Relaxed surfaces of B3Mg2Ag (P-3m1)

Miller indices refer to the conventional cell with roughly a = 3.1 Å, c = 17.2 Å. A slab's termination, or an adsorbate's site, needn't be the most stable one. Unless it was free, the lattice is the bulk crystal's, which may come from another functional.

A (0001) slab (2 Ag, 6 B and 4 Mg atoms), relaxed in r2SCAN:
12
Lattice="3.0682 0 0 -1.5341 2.6572 0 0 0 29.3188" pbc="T T F"
Ag 1.534 0.886 7.296
Mg 0 0 9.507
B 1.534 0.886 11.155
B 0 1.771 11.16
Mg 0 0 12.919
B 1.534 0.886 14.661
B 0 1.771 14.658
Mg 0 0 16.4
B 1.534 0.886 18.159
B 0 1.771 18.164
Mg 0 0 19.811
Ag 0 1.771 22.023
